Relaxed structures: amorphous Hf83Zr12La5 oxide

A learned potential made each cell by melting and quenching, and DFT then relaxed it at 0 K.

A cell of the glass, with its volume free (Hf28La2O67Zr4), relaxed in r2SCAN+rVV10:
101
Lattice="10.8386 0 0 0 10.8386 0 0 0 10.8386" pbc="T T T"
O 7.438 7.914 0.125
Hf 3.259 8.286 0.171
Hf 10.43 6.926 0.302
Hf 7.95 4.399 0.509
Zr 3.801 2.093 0.734
O 5.071 8.888 0.912
Hf 0.661 0.706 0.982
Hf 7.038 1.165 0.97
O 10.675 2.455 0.968
O 1.415 7.62 0.97
O 8.926 0.204 1.142
O 1.585 4.699 1.118
O 4.33 6.515 1.102
O 9.682 8.581 1.131
O 5.037 0.785 1.55
O 9.665 5.322 1.579
Hf 6.202 7.334 1.663
O 2.8 9.714 1.665
O 6.808 5.36 1.895
O 2.191 1.692 2.122
O 7.38 2.913 2.071
Zr 3.313 5.187 2.18
O 4.402 3.247 2.498
Hf 0.332 3.642 2.501
O 6.886 10.362 2.472
Hf 8.739 9.582 2.632
Hf 4.769 9.928 2.673
O 0.219 10.316 2.665
O 7.952 7.689 2.828
Zr 1.554 8.565 2.915
O 2.622 6.752 3.223
Hf 6.211 3.993 3.418
O 5.506 8.089 3.413
Hf 9.194 6.231 3.507
O 0.081 7.286 3.647
O 10.451 2.032 3.689
O 2.008 3.878 3.736
O 4.774 5.408 3.709
Hf 3.179 2.148 3.857
O 10.126 4.517 4.006
O 3.322 9.019 4.019
O 4.289 0.469 4.238
O 7.534 5.228 4.506
O 9.139 9.906 4.549
Hf 10.837 0.328 4.61
Zr 4.117 7.113 4.656
O 6.63 2.645 4.922
O 1.132 9.307 5.001
O 1.862 1.128 5.061
La 8.939 3.089 5.385
O 9.178 7.068 5.368
O 4.027 2.997 5.502
Hf 2.969 10.242 5.627
O 2.543 6.342 5.881
Hf 7.249 6.718 5.947
Hf 0.351 7.415 5.878
O 9.597 0.948 6.064
O 6.977 8.736 6.056
O 5.272 6.342 6.191
La 2.097 4.073 6.387
Hf 5.443 1.933 6.506
O 4.045 8.623 6.53
Hf 8.599 9.98 6.602
O 0.012 5.502 6.652
O 4.433 0.189 6.839
O 10.243 8.885 6.91
O 6.988 0.466 7.157
O 1.82 10.677 7.405
O 8.074 5.982 7.582
O 1.556 7.79 7.598
Hf 3.523 6.975 7.713
Hf 5.732 9.459 7.705
O 9.257 3.164 7.801
O 6.541 2.962 7.867
O 4.035 2.274 8.192
O 3.61 4.901 8.155
Hf 10.06 4.915 8.356
O 9.374 0.002 8.455
O 1.057 3.814 8.508
O 7.653 8.899 8.476
Hf 0.616 9.362 8.548
Hf 8.112 1.65 8.644
O 5.407 7.547 8.571
Hf 3.248 0.407 8.742
Hf 5.162 3.762 9.191
Hf 7.276 6.95 9.227
O 4.858 10.279 9.262
O 10.016 8.123 9.489
O 2.449 9.396 9.555
O 0.473 5.927 9.653
O 2.972 6.741 9.672
Hf 2.139 4.883 9.84
O 7.331 0.27 10.02
O 6.433 5.145 10.009
O 8.893 5.672 10.014
Hf 8.871 9.715 10.252
O 0.092 10.407 10.307
O 2.382 1.214 10.424
O 8.2 2.675 10.392
O 5.621 2.358 10.565
O 3.738 3.993 10.756

A cell of the glass, with its volume free (Hf28La2O67Zr4), relaxed in r2SCAN+rVV10:
101
Lattice="10.8 0 0 0 10.8 0 0 0 10.8" pbc="T T T"
O 2.027 9.832 0.183
Hf 7.097 8.313 0.337
O 3.866 1.353 0.38
O 9.74 3.144 0.594
La 10.444 6.526 0.641
O 6.059 10.042 0.602
O 0.981 4.691 0.66
Hf 0.891 2.685 0.925
O 0.346 0.686 0.973
O 1.999 7.008 0.983
O 6.11 1.962 1.219
O 7.372 4.779 1.201
O 8.491 0.825 1.289
O 4.007 8.701 1.308
Hf 7.971 2.839 1.48
O 4.177 5.682 1.536
O 2.699 3.31 1.657
Hf 9.871 10.167 1.759
O 8.07 9.167 2.015
O 6.353 7.419 2.115
Hf 2.183 8.883 2.098
Hf 2.281 5.26 2.182
Hf 6.848 0.129 2.26
Hf 4.206 2.099 2.268
O 0.111 8.437 2.352
Hf 5.993 5.479 2.56
O 4.906 0.295 2.903
O 0.414 2.71 3.023
O 0.141 5.626 3.036
O 5.255 3.582 3.107
O 2.211 10.466 3.275
O 7.632 2.093 3.386
O 2.131 7.426 3.627
O 10.246 0.144 3.653
O 7.6 5.983 3.926
O 3.155 2.13 4.001
Hf 7.08 8.026 3.967
Hf 1.314 1.218 4.22
O 2.62 4.862 4.165
Hf 0.075 7.358 4.246
O 6.941 10.112 4.168
O 5.013 5.812 4.262
O 9.101 8.33 4.441
O 4.82 8.43 4.378
Hf 10.792 4.149 4.523
Hf 4.919 10.368 4.796
Hf 4.271 3.796 4.973
Zr 3.522 6.865 5.028
Hf 7.397 2.397 5.337
O 8.925 3.97 5.335
O 5.471 1.63 5.373
Zr 9.667 10.146 5.464
O 1.025 2.837 5.565
O 0.574 8.767 5.569
O 0.31 5.803 5.69
O 6.288 4.044 5.771
O 6.75 7.455 5.881
O 3.345 0.025 6.04
Hf 7.558 5.648 6.046
O 0.641 0.421 6.071
O 8.4 0.87 6.18
O 3.982 5.394 6.471
O 3.413 2.828 6.595
O 3.158 8.104 6.622
O 5.805 10.183 6.766
Hf 1.85 9.62 6.918
O 8.764 9.344 7.107
O 9.098 6.584 7.207
Hf 4.604 1.189 7.296
Hf 1.468 2.327 7.543
O 10.358 3.098 7.626
Zr 10.619 5.271 7.796
La 5.367 7.796 7.818
O 6.534 1.907 7.852
O 6.635 5.711 7.93
Hf 7.472 10.767 7.934
O 1.74 4.262 8.144
Hf 3.768 4.446 8.226
O 2.079 0.375 8.336
O 0.366 9.243 8.305
Hf 9.389 8.144 8.642
O 3.831 2.423 8.824
O 9.16 0.635 9.018
O 9.041 4.658 9.079
O 3.447 6.156 9.097
O 0.094 6.713 9.11
O 7.385 9.02 9.14
O 5.289 0.286 9.15
Zr 9.421 2.604 9.358
O 3.978 8.67 9.435
O 0.704 2.045 9.675
O 5.305 4.207 9.741
Hf 7.155 5.18 9.793
Hf 0.583 10.656 9.806
Hf 5.528 2.196 9.985
O 7.501 2.922 10.169
O 8.417 6.948 10.283
O 5.868 6.874 10.354
O 9.973 9.223 10.628
Hf 4.094 10.204 10.666
Hf 3.824 7.045 10.78

A cell of the glass, with its volume free (Hf28La2O67Zr4), relaxed in r2SCAN+rVV10:
101
Lattice="10.7728 0 0 0 10.7728 0 0 0 10.7728" pbc="T T T"
O 0.944 1.617 0.219
O 2.964 3.315 0.182
Hf 2.655 10.626 0.185
Hf 4.86 2.621 0.301
O 0.76 9.875 0.362
O 6.918 2.945 0.556
O 7.449 10.486 0.597
O 9.985 4.047 0.679
O 9.653 7.201 0.75
O 4.155 9.112 0.733
O 9.031 1.672 1.139
O 4.238 0.838 1.246
Hf 1.164 3.468 1.205
O 6.937 8.011 1.332
Hf 5.846 9.812 1.505
Hf 10.617 0.494 1.732
Hf 8.356 3.737 1.765
O 7.023 5.214 2.012
O 4.655 3.126 2.291
O 2.051 0.029 2.391
O 2.111 4.49 2.502
Hf 10.245 7.2 2.638
O 1.621 7.342 2.626
O 10.53 9.373 2.744
O 0.429 2.193 2.761
O 9.598 5.268 3.095
O 4.78 5.998 3.064
Hf 6.668 6.939 3.066
O 5.404 8.56 3.117
O 5.869 0.288 3.174
Hf 3.866 1.397 3.309
O 7.722 3.215 3.627
Hf 2.811 5.861 3.62
O 8.526 7.892 3.626
O 9.327 0.638 3.735
Hf 1.782 9.19 3.693
Hf 5.626 4.152 3.752
Zr 7.357 1.3 4.37
O 2.445 2.229 4.495
O 5.343 2.233 4.504
O 3.503 10.289 4.491
O 6.975 5.533 4.635
O 0.306 7.999 4.699
Hf 9.459 9.498 4.66
Hf 0.378 1.624 4.836
Hf 5.402 9.64 4.76
Hf 8.836 4.776 4.924
O 4.093 4.725 5.034
O 7.384 10.135 5.047
O 0.752 10.403 4.985
O 1.582 5.022 5.136
O 2.909 7.45 5.115
O 9.778 3.065 5.449
O 5.852 7.922 5.652
O 9.916 6.209 5.762
O 7.174 1.994 6.24
Hf 1.148 6.71 6.233
Zr 2.716 3.458 6.292
O 9.573 0.682 6.368
Hf 4.496 6.481 6.378
O 8.882 8.716 6.574
O 1.292 1.818 6.683
O 5.209 10.451 6.802
O 4.21 2.346 7.019
O 8.329 4.671 7.069
O 5.52 5.048 7.165
La 2.654 10.155 7.221
Hf 8.888 2.522 7.285
O 2.863 5.691 7.368
O 1.349 8.29 7.399
Zr 9.009 6.788 7.456
Zr 6.528 8.949 7.561
Hf 5.795 1.488 7.716
O 4.556 7.996 7.817
O 7.104 7.007 7.909
Hf 9.49 10.209 7.976
O 0.076 6.191 8.193
O 7.471 10.75 8.181
O 2.061 3.468 8.282
O 0.628 10.556 8.369
O 10.355 3.324 8.462
O 7.325 2.841 8.64
Hf 6.625 4.915 8.717
Hf 0.986 1.742 8.854
O 9.459 1.202 9.086
O 9.205 8.406 9.074
O 2.815 0.97 9.26
Hf 3.042 4.753 9.428
O 4.949 4.006 9.549
O 2.875 9.221 9.464
Hf 10.268 4.847 9.611
O 8.456 5.695 9.565
O 6.339 8.883 9.596
O 5.658 1.229 9.747
La 0.934 7.969 9.808
Hf 4.502 7.915 9.867
O 5.997 6.377 10.089
O 3.069 6.62 10.1
Hf 7.762 1.312 10.293
Hf 7.774 7.513 10.375
O 1.235 5.033 10.489

A cell of the glass, with its volume free (Hf28La2O67Zr4), relaxed in r2SCAN+rVV10:
101
Lattice="10.9169 0 0 0 10.9169 0 0 0 10.9169" pbc="T T T"
O 5.623 1.907 0.016
Hf 8.071 9.154 0.137
Hf 7.639 1.385 0.166
Hf 9.584 3.891 0.351
O 9.549 1.882 0.595
Zr 5.919 6.799 0.558
O 2.565 1.799 0.778
O 0.629 3.87 0.816
Hf 2.857 3.859 0.791
O 9.958 9.42 0.853
O 7.576 3.381 1.039
O 2.423 5.757 0.972
O 7.748 7.526 1.302
O 7.287 10.695 1.436
O 4.485 7.716 1.51
Hf 3.315 9.371 1.559
O 9.69 5.393 1.724
O 0.44 7.434 1.715
La 0.63 1.589 2.145
O 4.419 3.76 2.093
O 4.536 10.816 2.135
Hf 0.935 5.509 2.299
O 6.348 5.83 2.392
O 1.596 10.17 2.429
Hf 6.384 3.757 2.656
O 1.999 3.69 2.859
Hf 8.321 6.311 2.896
Hf 10.777 9.066 2.878
Hf 6.075 10.752 3.316
O 10.113 10.886 3.281
O 5.763 2.019 3.593
O 8.118 4.308 3.579
O 3.383 8.814 3.585
O 9.213 7.977 3.652
O 10.07 2.539 3.823
O 2.254 6.19 3.878
La 4.523 6.93 3.872
O 2.471 1.298 3.961
Zr 3.648 2.891 3.97
O 6.56 8.918 4.07
O 10.782 5.354 4.273
O 7.684 0.744 4.435
O 5.51 4.508 4.564
Hf 2.425 10.275 4.567
O 0.81 8.855 4.66
Hf 9.748 0.893 5.011
Hf 9.516 4.03 5.029
O 7.715 6.362 5.001
O 4.541 10.718 4.979
Hf 8.021 8.351 5.345
O 2.964 4.105 5.478
Hf 1.469 5.457 5.529
Zr 6.683 1.926 5.715
O 0.566 0.176 5.812
O 9.197 9.915 5.848
O 4.675 2.28 5.925
O 7.759 3.663 6.245
Hf 6.386 5.299 6.213
O 10.539 2.633 6.288
O 5.167 6.917 6.307
O 1.518 7.09 6.638
Hf 0.299 9.037 6.65
O 2.513 9.847 6.72
O 9.706 7.665 6.81
Zr 4.252 0.321 6.899
O 8.596 1.401 6.868
O 6.365 0.433 6.983
O 2.481 1.72 6.957
O 9.893 4.97 6.999
O 7.185 8.869 7.182
Hf 3.489 3.354 7.397
O 1.991 4.729 7.637
Hf 0.74 1.109 7.734
O 5.344 4.252 7.672
Hf 8.232 10.548 7.717
O 7.263 6.292 7.907
Hf 9.24 3.195 7.961
Hf 5.672 7.84 8.097
O 4.715 9.614 8.11
O 10.354 10.452 8.057
Hf 9.231 6.443 8.353
O 4.618 1.784 8.492
Hf 1.904 6.474 8.522
O 1.059 8.477 8.644
O 10.712 2.376 8.94
O 3.693 7.333 8.886
O 2.216 0.375 9.099
Hf 2.889 9.359 9.079
O 7.598 2.554 9.22
Hf 5.777 3.433 9.511
O 9.067 4.675 9.5
O 0.255 6.289 9.652
O 9.195 8.047 9.685
O 7.923 10.745 9.725
O 3.553 3.523 9.79
O 6.426 8.148 10.028
Hf 3.798 1.163 10.317
O 5.724 5.137 10.483
O 4.057 10.145 10.61
Hf 0.168 8.086 10.676
O 2.032 8.779 10.905
